Relaxed structures: SrMgAg5

A uniaxial stress strained SrMgAg5 along [001]. Positive strain is tensile. The atoms and the rest of the lattice relaxed, so that the only stress is the imposed one.

SrMgAg5 (I-4m2), -1.5% uniaxial strain along [001], relaxed in r2SCAN:
{"group": "I-4m2", "cell": {"a": 7.293, "c": 5.404}, "sites": [["Ag", "2c", 0, 0.5, 0.25], ["Ag", "8g", 0.1937, 0.1937, 0.5], ["Mg", "2d", 0, 0.5, 0.75], ["Sr", "2a", 0, 0, 0]]}

SrMgAg5 (I-4m2), -1.5% uniaxial strain along [001], relaxed in PBEsol:
{"group": "I-4m2", "cell": {"a": 7.212, "c": 5.34}, "sites": [["Ag", "2c", 0, 0.5, 0.25], ["Ag", "8g", 0.1938, 0.1938, 0.5], ["Mg", "2d", 0, 0.5, 0.75], ["Sr", "2a", 0, 0, 0]]}

SrMgAg5 (I-4m2), -1.5% uniaxial strain along [001], relaxed in HSE06:
{"group": "I-4m2", "cell": {"a": 7.387, "c": 5.432}, "sites": [["Ag", "2c", 0, 0.5, 0.25], ["Ag", "8g", 0.1931, 0.1931, 0.5], ["Mg", "2d", 0, 0.5, 0.75], ["Sr", "2a", 0, 0, 0]]}

SrMgAg5 (I-4m2), -0.75% uniaxial strain along [001], relaxed in r2SCAN:
{"group": "I-4m2", "cell": {"a": 7.279, "c": 5.445}, "sites": [["Ag", "2c", 0, 0.5, 0.25], ["Ag", "8g", 0.1938, 0.1938, 0.5], ["Mg", "2d", 0, 0.5, 0.75], ["Sr", "2a", 0, 0, 0]]}

SrMgAg5 (I-4m2), -0.75% uniaxial strain along [001], relaxed in PBEsol:
{"group": "I-4m2", "cell": {"a": 7.197, "c": 5.38}, "sites": [["Ag", "2c", 0, 0.5, 0.25], ["Ag", "8g", 0.1939, 0.1939, 0.5], ["Mg", "2d", 0, 0.5, 0.75], ["Sr", "2a", 0, 0, 0]]}

SrMgAg5 (I-4m2), -0.75% uniaxial strain along [001], relaxed in HSE06:
{"group": "I-4m2", "cell": {"a": 7.373, "c": 5.473}, "sites": [["Ag", "2c", 0, 0.5, 0.25], ["Ag", "8g", 0.1931, 0.1931, 0.5], ["Mg", "2d", 0, 0.5, 0.75], ["Sr", "2a", 0, 0, 0]]}

SrMgAg5 (I-4m2), +0.75% uniaxial strain along [001], relaxed in r2SCAN:
{"group": "I-4m2", "cell": {"a": 7.25, "c": 5.527}, "sites": [["Ag", "2c", 0, 0.5, 0.25], ["Ag", "8g", 0.1939, 0.1939, 0.5], ["Mg", "2d", 0, 0.5, 0.75], ["Sr", "2a", 0, 0, 0]]}

SrMgAg5 (I-4m2), +0.75% uniaxial strain along [001], relaxed in PBEsol:
{"group": "I-4m2", "cell": {"a": 7.169, "c": 5.462}, "sites": [["Ag", "2c", 0, 0.5, 0.25], ["Ag", "8g", 0.1941, 0.1941, 0.5], ["Mg", "2d", 0, 0.5, 0.75], ["Sr", "2a", 0, 0, 0]]}

SrMgAg5 (I-4m2), +0.75% uniaxial strain along [001], relaxed in HSE06:
{"group": "I-4m2", "cell": {"a": 7.343, "c": 5.556}, "sites": [["Ag", "2c", 0, 0.5, 0.25], ["Ag", "8g", 0.1932, 0.1932, 0.5], ["Mg", "2d", 0, 0.5, 0.75], ["Sr", "2a", 0, 0, 0]]}

SrMgAg5 (I-4m2), +1.5% uniaxial strain along [001], relaxed in r2SCAN:
{"group": "I-4m2", "cell": {"a": 7.236, "c": 5.568}, "sites": [["Ag", "2c", 0, 0.5, 0.25], ["Ag", "8g", 0.1939, 0.1939, 0.5], ["Mg", "2d", 0, 0.5, 0.75], ["Sr", "2a", 0, 0, 0]]}

SrMgAg5 (I-4m2), +1.5% uniaxial strain along [001], relaxed in PBEsol:
{"group": "I-4m2", "cell": {"a": 7.155, "c": 5.502}, "sites": [["Ag", "2c", 0, 0.5, 0.25], ["Ag", "8g", 0.1941, 0.1941, 0.5], ["Mg", "2d", 0, 0.5, 0.75], ["Sr", "2a", 0, 0, 0]]}

SrMgAg5 (I-4m2), +1.5% uniaxial strain along [001], relaxed in HSE06:
{"group": "I-4m2", "cell": {"a": 7.328, "c": 5.597}, "sites": [["Ag", "2c", 0, 0.5, 0.25], ["Ag", "8g", 0.1932, 0.1932, 0.5], ["Mg", "2d", 0, 0.5, 0.75], ["Sr", "2a", 0, 0, 0]]}

SrMgAg5 (I-4m2), +1.5% uniaxial strain along [001], other dimensions held, relaxed in r2SCAN:
{"group": "I-4m2", "cell": {"a": 7.264, "c": 5.568}, "sites": [["Ag", "2c", 0, 0.5, 0.25], ["Ag", "8g", 0.1937, 0.1937, 0.5], ["Mg", "2d", 0, 0.5, 0.75], ["Sr", "2a", 0, 0, 0]]}

SrMgAg5 (I-4m2), +1.5% uniaxial strain along [001], other dimensions held, relaxed in PBEsol:
{"group": "I-4m2", "cell": {"a": 7.183, "c": 5.502}, "sites": [["Ag", "2c", 0, 0.5, 0.25], ["Ag", "8g", 0.194, 0.194, 0.5], ["Mg", "2d", 0, 0.5, 0.75], ["Sr", "2a", 0, 0, 0]]}

SrMgAg5 (I-4m2), +1.5% uniaxial strain along [001], other dimensions held, relaxed in HSE06:
{"group": "I-4m2", "cell": {"a": 7.357, "c": 5.597}, "sites": [["Ag", "2c", 0, 0.5, 0.25], ["Ag", "8g", 0.1931, 0.1931, 0.5], ["Mg", "2d", 0, 0.5, 0.75], ["Sr", "2a", 0, 0, 0]]}
